Relaxed structures from a DFT study of these cases:
- N on O's site with added F near the interface of amorphous SiO2 on amorphous InGaZnO4 (model 2)
- N on O's site near the interface of amorphous SiO2 on amorphous InGaZnO4 (model 2)

They can include metastable forms and reference structures, such as a clean host or a free molecule. Learned potentials proposed many of the starting structures, and made any amorphous part.

A periodic cell (FGa20In20NO149Si35Zn20, charge -1, net moment 1 μB), relaxed in r2SCAN:
246
Lattice="11 0 0 0 11 0 0 0 26.7144" pbc="T T T"
In 0.014 9.049 0.022
O 7.026 1.496 0.139
In 8.447 5.89 0.127
O 3.524 9.067 0.131
Zn 9.048 1.198 0.254
O 7.289 4 0.469
Zn 10.736 3.562 0.586
O 6.667 6.966 0.658
O 6.803 9.559 0.849
O 9.771 10.561 0.958
Zn 5.951 0.269 1.071
Ga 2.558 10.528 1.108
Zn 2.623 7.577 1.227
O 9.723 7.797 1.186
O 3.921 6.268 1.647
Zn 2.352 2.528 1.744
O 4.238 0.082 1.782
O 9.575 2.455 1.818
O 1.459 9.178 1.815
O 1.033 4.056 1.989
O 9.054 5.368 2.116
O 1.63 0.835 2.169
In 8.496 9.246 2.188
Zn 10.62 6.603 2.402
Zn 10.583 0.697 2.459
In 7.878 3.507 2.53
In 5.697 6.688 2.516
O 3.611 3.362 2.836
O 1.449 6.837 2.935
In 2.823 5.239 3.138
O 6.618 1.99 3.274
O 7.44 7.711 3.287
O 6.66 5.017 3.474
Ga 4.573 10.302 3.452
O 8.959 10.813 3.5
In 10.948 3.561 3.688
Ga 1.673 8.592 3.656
O 3.584 8.783 3.718
O 6.375 10.242 3.715
Zn 4.822 2.394 3.941
Ga 8.34 6.065 4.017
O 0.136 1.621 4.238
Zn 1.897 0.83 4.336
Ga 7.392 0.694 4.38
O 9.09 4.125 4.403
O 4.452 6.274 4.385
O 10.009 6.854 4.354
O 3.861 0.646 4.497
O 0.91 9.997 4.638
O 1.528 4.598 4.952
Zn 6.973 8.688 5.026
Zn 10.057 0.059 5.172
Ga 5.752 5.1 5.204
O 4.544 3.643 5.481
Ga 3.82 7.745 5.464
O 1.874 7.768 5.489
O 8.626 1.389 5.61
O 7.118 6.569 5.564
In 0.331 6.28 5.833
O 5.199 8.999 5.964
Ga 2.771 3.644 6.073
O 8.331 9.692 6.055
O 6.18 0.99 6.238
O 2.313 1.85 6.239
In 8.966 3.287 6.399
O 6.954 4.234 6.442
In 4.344 0.069 6.51
Ga 1.091 9.464 6.497
O 0.022 0.024 6.923
O 9.535 5.395 6.963
O 4.247 6.728 7.024
O 2.793 9.779 7.124
Ga 7.744 5.867 7.23
Zn 7.866 0.399 7.283
Zn 6.144 2.671 7.287
Ga 0.856 1.578 7.402
O 10.83 3.109 7.359
Zn 5.693 7.955 7.598
N 10.8 8.474 7.641
Ga 8.899 8.835 7.565
O 2.891 4.235 7.802
O 1.191 6.206 7.767
O 7.627 7.577 8.041
O 8.05 2.231 8.157
Ga 3.053 6.082 8.267
Zn 10.981 4.733 8.364
O 4.338 0.624 8.579
Zn 3.357 2.671 8.87
O 8.256 10.069 8.85
O 1.643 1.775 9.036
O 5.399 3.049 9.002
O 7.259 5.202 8.989
O 5.174 8.718 9.244
In 3.352 9.774 9.171
Ga 0.504 7.594 9.256
F 1.278 10.262 9.481
O 2.428 7.606 9.56
O 10.39 6.096 9.654
O 4.236 5.793 9.756
Ga 8.534 2.408 9.91
Ga 5.679 4.642 9.869
O 9.963 1.262 10.123
Ga 8.655 5.679 10.093
Zn 9.673 10.349 10.187
In 5.156 1.26 10.439
In 6.867 8.861 10.41
Ga 0.646 1.895 10.539
O 10.831 8.742 10.699
O 9.029 3.991 10.793
O 3.71 2.7 10.855
O 7.214 1.889 11.125
O 0.947 3.662 11.068
Ga 3.724 7.053 11.094
O 3.354 10.603 11.113
O 8.018 7.036 11.167
O 5.9 10.547 11.396
Ga 2.672 3.858 11.719
O 6.04 4.723 11.68
O 8.46 9.681 11.69
In 1.434 9.938 11.68
O 5.352 7.803 11.917
O 0.833 0.949 12.112
Zn 10.491 4.518 12.064
O 3.013 5.639 12.229
In 9.639 7.993 12.348
O 2.724 8.222 12.254
In 7.396 0.274 12.633
Zn 7.061 3.33 12.551
O 10.781 6.288 12.677
In 6.74 6.351 12.795
In 4.325 9.669 12.758
Zn 1.453 7.001 13.125
O 0.338 8.968 13.432
O 2.63 3.367 13.499
O 6.188 1.953 13.615
O 8.078 4.663 13.632
O 10.345 3.371 13.763
O 2.454 10.461 13.845
O 8.899 0.659 13.919
In 0.983 2.011 13.88
O 8.189 7.498 13.903
O 5.645 10.539 14.164
In 3.482 5.074 14.258
O 5.301 6.193 14.426
Si 1.162 9.837 14.547
Si 9.165 4.03 14.679
Si 5.614 1.036 14.819
O 0.154 0.048 15.018
O 2.165 6.507 15.067
Si 9.512 10.942 15.189
O 4.138 1.498 15.297
Si 8.168 8.066 15.416
O 9.011 9.427 15.386
O 8.313 2.996 15.587
O 4.036 8.211 15.628
Si 5.312 7.217 15.714
O 1.623 2.429 15.752
O 9.855 5.014 15.8
O 6.592 8.163 15.807
O 1.47 8.938 15.853
O 6.577 1.113 16.138
Si 2.528 7.748 16.065
Si 3.147 2.42 16.153
O 3.883 3.986 16.168
O 9.172 0.708 16.569
Si 7.977 1.79 16.591
O 8.795 7.192 16.604
O 5.137 6.204 16.971
Si 9.393 5.801 17.136
Si 4.672 4.731 17.439
O 2.576 7.452 17.643
O 3.171 2.003 17.703
O 5.93 3.866 17.888
O 8.276 4.989 17.974
O 7.947 2.338 18.112
O 10.566 6.163 18.192
O 0.744 0.812 18.396
Si 7.401 3.778 18.572
O 3.655 4.841 18.665
Si 2.006 1.803 18.793
Si 2.58 7.918 19.192
O 9.849 9.798 19.239
O 1.382 3.214 19.273
O 2.998 9.463 19.42
Si 10.85 0.067 19.541
Si 10.861 6.569 19.738
O 1.125 7.567 19.776
O 2.872 1.096 19.971
O 3.636 7.055 20.04
O 7.366 3.852 20.178
Si 3.811 5.464 20.16
O 9.941 1.161 20.34
O 9.685 7.451 20.441
O 0.15 5.183 20.548
Si 2.553 10.605 20.496
Si 9.281 9.015 20.593
O 0.957 10.492 20.591
Si 1.27 4.01 20.68
O 5.281 5.281 20.728
O 7.688 9.082 20.947
O 2.68 4.734 21.045
Si 6.487 4.463 21.395
O 7.764 0.577 21.848
Si 9.39 0.62 21.775
O 0.993 2.875 21.795
O 9.818 10.009 21.816
O 3.191 10.474 21.943
O 5.821 3.262 22.237
Si 7.233 10.055 22.2
O 7.336 5.474 22.288
O 5.645 9.904 22.311
O 10.029 1.54 22.933
Si 4.38 10.624 23.005
Si 0.455 2.28 23.19
O 8.79 7.458 23.329
O 4.847 1.121 23.372
O 9.646 5.052 23.382
Si 8.275 5.923 23.528
Si 5.287 2.646 23.611
O 7.859 9.801 23.679
O 1.375 1.23 24.03
O 3.943 3.387 24.183
O 0.457 3.501 24.227
O 0.982 6.017 24.244
Si 8.875 8.719 24.35
O 3.83 9.937 24.345
Si 10.794 4.934 24.488
O 6.467 2.835 24.717
O 3.253 7.358 24.787
O 10.327 9.197 24.79
O 7.61 5.693 24.947
Si 2.081 6.395 25.371
O 5.589 8.418 25.384
Si 3.996 8.694 25.355
Si 1.218 1.287 25.662
Si 3.476 3.544 25.725
O 8.157 8.264 25.752
O 2.76 4.979 25.914
O 10.259 4.963 26.033
O 10.802 1.862 26.198
O 2.401 2.373 26.244
Si 6.406 2.95 26.342
O 1.541 10.825 26.264
O 1.308 7.192 26.543
Si 6.728 8.328 26.498
O 4.796 3.209 26.645

A periodic cell (FGa20In20NO149Si35Zn20, charge -1, net moment 1 μB), relaxed in r2SCAN:
246
Lattice="11 0 0 0 11 0 0 0 26.7144" pbc="T T T"
O 6.984 1.407 0.117
In 8.414 5.75 0.107
In 0.015 8.984 0.051
O 3.549 9 0.12
Zn 9.016 1.097 0.188
O 7.247 3.918 0.528
Zn 10.722 3.459 0.616
O 6.736 6.9 0.742
O 6.811 9.471 0.9
O 9.758 10.493 0.962
Zn 5.931 0.175 1.062
Ga 2.573 10.464 1.066
Zn 2.691 7.494 1.204
O 9.746 7.751 1.274
O 9.495 2.345 1.716
Zn 2.352 2.513 1.717
O 3.997 6.197 1.673
O 4.234 0 1.794
O 1.469 9.118 1.767
O 0.997 3.998 2.017
O 1.627 0.799 2.08
O 9.084 5.28 2.09
Zn 10.718 6.488 2.342
In 8.505 9.184 2.251
Zn 10.564 0.721 2.375
In 7.906 3.388 2.587
In 5.736 6.652 2.598
O 3.628 3.309 2.822
O 1.515 6.759 2.861
In 2.883 5.189 3.192
O 6.593 1.955 3.339
O 7.49 7.623 3.462
Ga 4.551 10.227 3.482
O 8.891 10.81 3.489
O 6.774 5.04 3.633
Ga 1.673 8.489 3.59
O 3.575 8.688 3.651
Ga 8.499 5.943 3.836
O 6.35 10.176 3.757
In 0.112 3.611 3.869
Zn 4.799 2.368 3.98
Zn 1.888 0.714 4.157
O 0.177 1.594 4.159
O 9.154 4.011 4.393
O 4.464 6.228 4.405
O 10.096 6.658 4.399
O 3.808 0.608 4.467
Ga 7.308 0.651 4.479
O 0.939 9.92 4.524
Zn 10.025 0.068 5.029
O 1.668 4.55 4.991
Zn 6.88 8.677 5.132
Ga 5.746 5.116 5.318
O 4.588 3.617 5.54
O 1.842 7.698 5.465
Ga 3.753 7.681 5.451
O 8.624 1.326 5.655
O 5.022 9.017 5.947
Ga 2.813 3.605 6.149
O 6.632 6.715 6.117
O 8.274 9.607 6.122
O 6.146 0.964 6.237
In 0.095 6.501 6.251
O 2.469 1.795 6.432
In 9.016 3.237 6.423
O 7.025 4.202 6.419
Ga 1.141 9.342 6.402
O 0.29 0.096 6.488
In 4.226 0.144 6.527
O 3.98 6.684 7.049
O 9.48 5.297 7.15
O 2.695 9.855 7.242
Zn 7.874 0.386 7.34
Zn 6.133 2.675 7.291
O 10.943 3.112 7.301
Ga 7.667 5.775 7.362
N 10.854 8.375 7.425
Ga 0.892 1.564 7.481
Zn 5.563 7.779 7.5
Ga 9.025 8.834 7.606
O 2.858 4.138 7.892
F 10.209 0.54 8.203
O 8.038 2.296 8.159
O 1.052 6.058 8.204
Ga 2.941 5.971 8.367
O 8.117 7.39 8.358
O 4.363 0.616 8.616
Zn 10.939 4.529 8.652
O 8.212 10.063 8.843
Zn 3.3 2.53 8.896
O 5.365 3.053 9.006
O 7.143 5.217 9.116
O 5.353 8.709 9.097
O 1.585 1.518 9.18
Ga 0.591 7.891 9.188
In 3.498 9.702 9.176
O 2.52 7.77 9.56
O 4.123 5.768 9.831
Ga 8.671 6.207 9.817
Ga 8.53 2.756 9.851
Ga 5.585 4.626 9.952
Zn 9.777 10.62 9.985
O 9.47 4.416 10.142
O 0.444 9.597 10.146
O 10.297 7.079 10.241
In 6.981 8.971 10.329
In 5.199 1.318 10.459
O 9.786 1.572 10.543
Ga 0.573 2.018 10.613
O 3.697 2.714 10.875
O 0.996 3.825 10.904
O 7.227 2.24 11.094
Ga 3.664 7.111 11.127
O 3.499 10.624 11.07
O 7.857 7.152 11.195
O 6.107 10.658 11.38
O 8.725 9.771 11.542
Ga 2.695 3.939 11.694
O 5.835 4.782 11.794
In 1.571 10.149 11.778
Zn 10.551 4.742 11.906
O 5.282 7.883 11.883
O 0.959 1.138 12.165
In 9.66 7.994 12.222
In 7.744 0.515 12.343
O 2.936 5.722 12.251
O 2.705 8.303 12.293
Zn 6.818 3.419 12.714
In 6.675 6.449 12.782
In 4.414 9.675 12.767
O 10.748 6.344 12.876
Zn 1.439 7.098 13.173
O 0.308 9.072 13.361
O 6.22 1.804 13.509
O 2.591 3.456 13.478
O 8.032 4.754 13.547
O 10.313 3.502 13.622
O 8.161 7.609 13.845
O 2.451 10.504 13.837
O 9.001 0.77 13.87
In 0.928 2.158 13.931
In 3.463 5.14 14.259
O 5.53 10.458 14.285
O 5.278 6.259 14.444
Si 1.146 9.881 14.524
Si 9.14 4.124 14.578
Si 5.616 0.985 14.778
O 0.175 0.099 15.035
O 2.159 6.549 15.093
Si 9.532 0.018 15.157
O 4.175 1.604 15.227
O 8.271 3.059 15.45
Si 8.172 8.141 15.367
O 8.963 9.534 15.358
Si 5.307 7.27 15.744
O 4.03 8.261 15.674
O 1.637 2.504 15.777
O 9.828 5.04 15.754
O 6.613 8.174 15.84
O 1.446 8.962 15.819
O 6.594 1.156 16.083
Si 3.175 2.459 16.136
Si 2.518 7.794 16.08
O 3.873 4.037 16.169
O 9.195 0.825 16.512
Si 7.977 1.879 16.505
O 8.884 7.277 16.521
O 5.116 6.253 16.997
Si 9.392 5.863 17.079
Si 4.653 4.775 17.442
O 3.204 1.976 17.671
O 2.541 7.494 17.657
O 5.912 3.907 17.877
O 8.225 5.107 17.914
O 7.979 2.452 18.018
O 10.565 6.165 18.159
O 0.777 0.782 18.397
Si 7.4 3.862 18.521
O 3.637 4.85 18.671
Si 2.046 1.778 18.771
Si 2.574 7.912 19.216
O 9.902 9.764 19.241
O 1.412 3.185 19.253
Si 10.876 0.054 19.547
O 2.989 9.452 19.46
Si 10.857 6.536 19.715
O 1.128 7.525 19.805
O 2.916 1.084 19.955
O 3.644 7.048 20.048
O 7.376 3.897 20.132
Si 3.795 5.454 20.172
O 9.928 1.13 20.327
O 9.685 7.415 20.428
O 0.123 5.133 20.503
Si 2.573 10.614 20.522
Si 9.306 8.984 20.583
O 0.975 10.531 20.633
Si 1.261 3.98 20.656
O 5.252 5.238 20.76
O 7.712 9.048 20.936
O 2.649 4.733 21.045
Si 6.496 4.441 21.38
Si 9.399 0.584 21.771
O 0.988 2.843 21.772
O 9.833 9.974 21.814
O 7.777 0.531 21.869
O 3.216 10.491 21.969
O 5.885 3.211 22.229
Si 7.257 10.002 22.201
O 7.337 5.456 22.278
O 5.667 9.853 22.292
O 10.037 1.507 22.925
Si 4.426 10.588 23.012
Si 0.468 2.24 23.171
O 4.918 1.072 23.395
O 9.623 4.969 23.405
O 8.817 7.391 23.359
Si 8.268 5.866 23.533
Si 5.335 2.61 23.607
O 7.865 9.726 23.686
O 1.389 1.182 23.997
O 3.971 3.338 24.155
O 0.479 3.454 24.218
O 0.953 5.973 24.255
O 3.909 9.87 24.348
Si 8.885 8.656 24.374
Si 10.787 4.868 24.499
O 6.492 2.82 24.732
O 3.246 7.308 24.769
O 10.331 9.146 24.818
O 7.572 5.632 24.939
Si 2.078 6.341 25.361
O 5.611 8.289 25.432
Si 4.027 8.617 25.351
Si 1.224 1.223 25.631
Si 3.476 3.486 25.691
O 8.177 8.194 25.782
O 2.771 4.926 25.884
O 10.248 4.876 26.047
O 10.801 1.779 26.169
O 2.393 2.326 26.21
O 1.569 10.76 26.217
Si 6.385 2.879 26.359
Si 6.756 8.242 26.544
O 4.776 3.139 26.633
O 1.325 7.12 26.556

A periodic cell (FGa20In20NO149Si35Zn20), relaxed in r2SCAN:
246
Lattice="11 0 0 0 11 0 0 0 26.7144" pbc="T T T"
In 8.394 5.797 0.033
In 10.985 9.062 0.014
O 3.527 9.062 0.142
O 7.012 1.46 0.188
Zn 9.051 1.179 0.264
Zn 10.78 3.52 0.53
O 7.251 3.955 0.499
O 6.695 6.906 0.703
O 6.814 9.486 0.857
Zn 5.907 0.158 0.962
O 9.755 10.557 0.995
Ga 2.554 10.513 1.108
Zn 2.641 7.566 1.207
O 9.694 7.827 1.181
O 3.94 6.246 1.615
Zn 2.456 2.481 1.73
O 4.238 0.1 1.773
O 9.606 2.444 1.827
O 1.434 9.166 1.799
O 1.101 4.017 1.912
O 9.087 5.331 2.005
O 1.651 0.825 2.175
Zn 10.707 6.598 2.204
In 8.485 9.23 2.244
Zn 10.608 0.634 2.484
In 7.869 3.447 2.539
In 5.68 6.691 2.552
O 3.646 3.331 2.9
O 1.457 6.805 2.91
In 2.839 5.209 3.085
O 6.631 2.048 3.436
O 7.424 7.663 3.392
Ga 4.609 10.33 3.447
In 10.974 3.46 3.556
O 6.739 5.081 3.581
Ga 1.684 8.619 3.614
O 3.609 8.799 3.626
O 8.983 10.768 3.562
Ga 8.452 5.995 3.718
O 6.415 10.235 3.706
Zn 4.825 2.434 4.098
O 9.959 6.934 4.184
O 0.169 1.584 4.259
O 9.17 4.105 4.314
Zn 1.942 0.845 4.374
O 4.448 6.266 4.353
O 3.89 0.65 4.541
Ga 7.408 0.683 4.451
O 0.968 10.018 4.664
O 1.502 4.576 4.885
Zn 7.013 8.688 5.085
Zn 10.14 10.974 5.202
Ga 5.731 5.156 5.308
O 1.879 7.768 5.357
Ga 3.791 7.757 5.382
In 0.299 6.233 5.519
O 4.47 3.745 5.627
O 8.722 1.279 5.674
O 5.186 8.981 5.893
Ga 2.676 3.743 6.142
O 6.687 6.692 6.103
O 6.282 0.921 6.196
O 8.455 9.469 6.159
O 2.316 1.945 6.314
In 9.027 3.217 6.342
O 7.036 4.154 6.332
Ga 1.196 9.431 6.53
In 4.46 10.987 6.514
O 9.554 5.293 6.834
O 4.028 6.722 6.966
O 0.096 10.949 6.991
O 2.894 9.728 7.134
Zn 7.985 0.294 7.343
Zn 6.196 2.625 7.263
Ga 7.778 5.735 7.278
Ga 0.868 1.549 7.449
O 10.806 3.057 7.455
O 0.737 6.803 7.457
Zn 5.654 7.759 7.462
Ga 9.155 8.639 7.636
N 0.144 8.198 7.665
O 2.309 4.532 7.857
O 8.005 2.179 8.156
Zn 0.02 4.821 8.276
Ga 3.023 6.207 8.357
O 8.238 7.248 8.403
O 4.583 0.435 8.564
O 5.153 3.157 8.772
O 8.425 9.946 8.837
Zn 3.204 2.948 8.928
O 7.215 5.081 8.988
O 1.711 1.753 9.082
O 5.329 8.55 9.126
In 3.512 9.7 9.172
Ga 0.522 7.746 9.534
F 1.44 10.14 9.495
O 2.403 7.533 9.565
O 10.591 6.115 9.705
O 4.223 5.784 9.765
Ga 8.527 2.529 9.877
Ga 5.644 4.586 9.862
Ga 8.699 5.886 9.896
O 9.95 1.349 10.142
Zn 9.656 10.454 10.274
In 5.1 1.244 10.406
In 6.964 8.838 10.373
Ga 0.636 1.966 10.545
O 9.096 4.135 10.619
O 3.804 2.827 10.849
O 10.849 8.89 10.829
O 7.163 1.982 11.063
O 1.006 3.701 11.082
O 3.46 10.649 11.088
Ga 3.797 6.991 11.177
O 8.073 7.06 11.192
O 5.97 10.531 11.321
O 5.981 4.747 11.671
O 8.481 9.714 11.728
In 1.53 10.039 11.729
Ga 2.703 3.872 11.79
Zn 10.488 4.634 11.937
O 5.394 7.801 11.909
O 0.872 1.012 12.108
O 2.769 8.252 12.187
O 3.034 5.654 12.294
In 9.646 8.047 12.443
Zn 6.979 3.353 12.549
In 7.398 0.33 12.597
O 10.82 6.352 12.656
In 4.407 9.657 12.73
In 6.784 6.34 12.784
Zn 1.477 7.073 13.166
O 0.404 8.947 13.49
O 6.159 1.947 13.585
O 2.656 3.378 13.552
O 8.054 4.674 13.581
O 10.346 3.452 13.694
O 2.493 10.457 13.804
O 8.934 0.707 13.861
In 0.94 2.088 13.887
O 8.198 7.486 13.938
O 5.683 10.538 14.143
In 3.49 5.102 14.323
O 5.322 6.221 14.425
Si 9.159 4.069 14.628
Si 1.212 9.868 14.568
Si 5.614 1.033 14.81
O 0.177 0.079 14.974
O 2.183 6.574 15.081
Si 9.531 10.978 15.136
O 4.137 1.475 15.297
O 9.01 9.467 15.321
Si 8.194 8.092 15.438
O 8.319 3.011 15.519
Si 5.342 7.219 15.734
O 4.081 8.233 15.66
O 1.613 2.419 15.761
O 9.82 5.056 15.76
O 6.627 8.156 15.859
O 1.549 9.027 15.903
O 6.597 1.133 16.108
Si 2.568 7.797 16.1
Si 3.142 2.398 16.154
O 3.879 3.967 16.176
O 9.195 0.739 16.517
Si 7.999 1.819 16.546
O 8.882 7.265 16.625
O 5.134 6.184 16.968
Si 9.393 5.824 17.122
Si 4.665 4.716 17.449
O 3.164 1.966 17.699
O 2.598 7.46 17.666
O 5.918 3.843 17.892
O 8.228 5.037 17.923
O 7.989 2.377 18.06
O 10.57 6.107 18.195
O 0.736 0.776 18.399
Si 7.406 3.795 18.54
O 3.635 4.83 18.661
Si 1.999 1.768 18.791
Si 2.582 7.896 19.225
O 9.844 9.763 19.241
O 1.373 3.184 19.261
Si 10.839 0.036 19.545
O 2.999 9.436 19.469
Si 10.858 6.53 19.739
O 1.119 7.532 19.781
O 2.861 1.071 19.978
O 7.386 3.842 20.148
O 3.627 7.02 20.072
Si 3.795 5.427 20.166
O 9.918 1.123 20.342
O 9.676 7.413 20.434
Si 2.537 10.589 20.523
O 0.142 5.147 20.555
Si 9.271 8.976 20.587
O 0.94 10.473 20.607
Si 1.258 3.971 20.671
O 5.266 5.216 20.717
O 7.675 9.041 20.937
O 2.668 4.688 21.048
Si 6.503 4.438 21.367
Si 9.375 0.579 21.779
O 0.979 2.827 21.779
O 9.798 9.966 21.822
O 7.751 0.534 21.865
O 3.155 10.474 21.983
O 7.35 5.489 22.218
Si 7.212 10.01 22.186
O 5.888 3.242 22.256
O 5.619 9.878 22.28
O 10.018 1.499 22.937
Si 4.378 10.607 23.004
Si 0.447 2.239 23.175
O 8.834 7.408 23.332
O 4.858 1.102 23.364
O 9.632 4.989 23.354
Si 8.274 5.884 23.479
Si 5.31 2.622 23.608
O 7.805 9.723 23.676
O 1.369 1.19 24.018
O 3.964 3.373 24.171
O 0.469 3.468 24.21
O 0.954 6.001 24.244
Si 8.856 8.676 24.341
O 3.874 9.922 24.367
Si 10.785 4.894 24.456
O 6.465 2.778 24.748
O 3.211 7.354 24.804
O 10.282 9.216 24.799
O 7.559 5.622 24.873
Si 2.051 6.37 25.376
O 5.573 8.332 25.424
Si 3.993 8.667 25.365
Si 1.213 1.253 25.645
Si 3.465 3.518 25.701
O 8.145 8.166 25.735
O 2.741 4.95 25.897
O 10.236 4.918 26.001
O 10.792 1.825 26.18
O 2.397 2.338 26.224
O 1.526 10.795 26.265
Si 6.374 2.899 26.364
Si 6.735 8.25 26.512
O 1.28 7.15 26.568
O 4.766 3.175 26.653

A periodic cell (FGa20In20NO149Si35Zn20), relaxed in r2SCAN:
246
Lattice="11 0 0 0 11 0 0 0 26.7144" pbc="T T T"
In 0.011 9.025 -0.002
O 7.009 1.482 0.114
In 8.471 5.859 0.134
O 3.536 9.043 0.129
Zn 9.033 1.172 0.202
O 7.287 3.984 0.491
Zn 10.73 3.541 0.596
O 6.687 6.933 0.641
O 6.783 9.519 0.846
O 9.771 10.54 0.929
Zn 5.92 0.224 0.966
Ga 2.569 10.512 1.084
Zn 2.641 7.546 1.205
O 9.743 7.769 1.194
Zn 2.336 2.54 1.695
O 3.924 6.223 1.65
O 4.25 0.061 1.774
O 9.558 2.415 1.767
O 1.461 9.179 1.813
O 1.019 4.059 2.014
O 9.072 5.337 2.139
O 1.653 0.825 2.153
In 8.496 9.22 2.154
Zn 10.597 0.735 2.373
Zn 10.636 6.579 2.426
In 7.913 3.467 2.541
In 5.731 6.618 2.478
O 3.524 3.295 2.933
O 1.476 6.842 2.924
In 2.808 5.218 3.142
O 6.646 1.976 3.313
O 7.454 7.677 3.272
Ga 4.59 10.288 3.437
O 6.685 4.972 3.474
O 8.938 10.805 3.45
Ga 1.68 8.581 3.61
O 3.576 8.776 3.734
In 0 3.616 3.776
O 6.372 10.212 3.78
Zn 4.854 2.371 3.932
Ga 8.368 6.035 4.015
O 0.158 1.62 4.185
Zn 1.953 0.898 4.263
O 4.491 6.218 4.347
Ga 7.417 0.673 4.404
O 10.049 6.778 4.38
O 3.891 0.615 4.522
O 9.108 4.084 4.451
O 0.911 9.991 4.68
Zn 10.089 0.044 5.02
O 1.54 4.637 5.016
Zn 6.988 8.639 5.01
Ga 5.795 5.057 5.196
Ga 3.878 7.649 5.401
O 4.582 3.608 5.493
O 1.933 7.738 5.532
O 8.71 1.354 5.625
O 7.165 6.532 5.561
Ga 2.797 3.616 6.005
O 5.187 8.916 5.978
O 8.306 9.691 6.05
In 0.157 6.431 6.115
O 6.261 1.019 6.23
O 2.262 1.846 6.175
Ga 1.423 9.376 6.357
In 4.524 0.006 6.501
In 9.007 3.258 6.455
O 6.967 4.211 6.464
F 10.949 0.262 6.883
O 4.267 6.58 6.973
O 9.517 5.301 7.116
O 2.865 10.016 7.198
Zn 7.92 0.392 7.286
Zn 6.159 2.677 7.336
Ga 7.723 5.823 7.261
Ga 0.961 1.693 7.455
O 10.84 3.095 7.572
Zn 5.605 7.86 7.626
N 10.429 7.947 7.627
Ga 8.74 8.767 7.571
O 2.898 4.001 7.809
O 0.471 9.033 7.867
O 1.339 6.139 7.997
O 7.48 7.516 8.066
O 8.056 2.216 8.176
Ga 3.15 5.817 8.211
O 4.457 0.657 8.604
Zn 0.074 4.686 8.59
O 8.203 10.058 8.84
Zn 3.381 2.439 8.854
O 7.28 5.161 9.034
O 1.679 1.303 9.086
O 5.43 3.083 9.056
O 5.183 8.796 9.193
In 3.386 9.819 9.212
Ga 0.554 7.535 9.277
O 4.211 5.81 9.749
O 2.426 7.863 9.757
Ga 8.578 2.414 9.916
Ga 5.689 4.682 9.905
O 10.465 6.048 9.858
O 9.992 1.247 10.071
Ga 8.679 5.666 10.116
Zn 9.602 10.365 10.17
In 6.814 8.853 10.423
In 5.293 1.356 10.452
Ga 0.676 1.833 10.543
O 10.902 8.898 10.627
O 3.64 2.586 10.832
O 9.04 3.975 10.828
O 0.974 3.646 10.882
Ga 3.644 7.104 11.117
O 3.198 10.567 11.109
O 7.288 1.867 11.154
O 8.018 7.035 11.16
O 5.818 10.571 11.42
Ga 2.681 3.85 11.653
O 6.018 4.707 11.713
O 8.422 9.672 11.67
In 1.397 9.887 11.814
O 5.332 7.814 11.865
Zn 10.568 4.547 12.008
O 0.784 0.939 12.139
O 2.987 5.628 12.181
In 9.632 8.005 12.318
O 2.747 8.209 12.457
Zn 7.118 3.339 12.568
In 7.36 0.242 12.672
O 10.788 6.319 12.684
In 6.723 6.361 12.795
In 4.286 9.692 12.794
Zn 1.424 7.005 13.256
O 2.575 3.381 13.434
O 0.282 8.981 13.487
O 6.165 1.966 13.58
O 8.084 4.689 13.638
O 10.367 3.41 13.716
O 8.892 0.638 13.917
In 0.968 2.007 13.9
O 8.177 7.521 13.872
O 2.392 10.5 13.886
In 3.461 5.061 14.231
O 5.622 10.567 14.175
O 5.263 6.208 14.397
Si 1.121 9.85 14.612
Si 9.193 4.052 14.663
Si 5.586 1.081 14.809
O 0.123 0.061 15.079
O 2.158 6.478 15.114
Si 9.478 10.938 15.212
O 4.102 1.534 15.259
Si 8.149 8.061 15.399
O 8.996 9.418 15.393
O 8.361 2.989 15.558
O 4.011 8.222 15.618
O 1.612 2.489 15.746
Si 5.288 7.227 15.693
O 9.88 5.025 15.79
O 6.569 8.172 15.763
O 1.445 8.916 15.881
O 6.543 1.186 16.123
Si 2.522 7.739 16.095
Si 3.134 2.446 16.157
O 3.881 4.001 16.16
O 9.112 0.692 16.585
Si 7.962 1.819 16.585
O 8.761 7.173 16.577
O 5.127 6.22 16.951
Si 9.402 5.808 17.127
Si 4.667 4.751 17.436
O 3.163 1.997 17.693
O 2.594 7.462 17.669
O 5.933 3.899 17.884
O 8.297 4.992 17.972
O 7.938 2.361 18.103
O 10.572 6.198 18.173
O 0.742 0.808 18.394
Si 7.402 3.8 18.574
O 3.65 4.858 18.66
Si 2.003 1.801 18.792
Si 2.584 7.926 19.221
O 9.853 9.796 19.237
O 1.378 3.215 19.261
O 3.004 9.468 19.448
Si 10.848 0.067 19.545
Si 10.859 6.577 19.73
O 1.123 7.574 19.788
O 2.873 1.103 19.97
O 3.635 7.056 20.066
O 7.37 3.867 20.179
Si 3.805 5.463 20.165
O 9.933 1.16 20.34
O 9.676 7.449 20.434
O 0.14 5.183 20.527
Si 2.553 10.619 20.512
Si 9.276 9.014 20.586
O 0.956 10.506 20.601
Si 1.259 4.01 20.668
O 5.273 5.268 20.731
O 7.682 9.083 20.938
O 2.669 4.73 21.04
Si 6.482 4.457 21.398
Si 9.387 0.615 21.776
O 0.981 2.876 21.785
O 9.812 10.003 21.814
O 7.762 0.575 21.856
O 3.184 10.507 21.964
O 5.822 3.244 22.229
Si 7.229 10.051 22.194
O 7.318 5.464 22.308
O 5.639 9.906 22.306
O 10.033 1.527 22.938
Si 4.385 10.628 23.014
Si 0.458 2.272 23.18
O 8.795 7.44 23.33
O 4.865 1.114 23.41
O 9.635 5.024 23.39
Si 8.272 5.909 23.535
Si 5.294 2.647 23.611
O 7.851 9.783 23.674
O 1.387 1.225 24.019
O 3.944 3.386 24.179
O 0.465 3.486 24.228
O 0.967 6.009 24.24
Si 8.878 8.709 24.336
O 3.842 9.93 24.354
Si 10.792 4.914 24.487
O 6.468 2.865 24.72
O 3.244 7.347 24.775
O 10.331 9.191 24.773
O 7.619 5.689 24.963
Si 4 8.673 25.344
Si 2.072 6.386 25.358
O 5.59 8.378 25.373
Si 1.225 1.274 25.646
Si 3.476 3.544 25.716
O 8.171 8.267 25.753
O 2.75 4.973 25.912
O 10.272 4.942 26.041
O 10.811 1.84 26.196
O 2.404 2.367 26.247
Si 6.401 2.954 26.343
O 1.553 10.811 26.25
O 1.311 7.187 26.538
Si 6.734 8.294 26.479
O 4.789 3.212 26.653
